Relaxed structures: Ni3In with Sb on 3 of 6 In sites

The cell and atoms relaxed within their starting symmetry. The learned potential PET-MAD chose the sites of any additives.

The crystal (InNi6Sb), relaxed in r2SCAN:
{"group": "P-6m2", "cell": {"a": 5.245, "c": 4.205}, "sites": [["In", "1d", "1/3", "2/3", 0.5], ["Ni", "3j", 0.1584, 0.3167, 0], ["Ni", "3k", 0.3208, 0.1604, 0.5], ["Sb", "1e", "2/3", "1/3", 0]]}
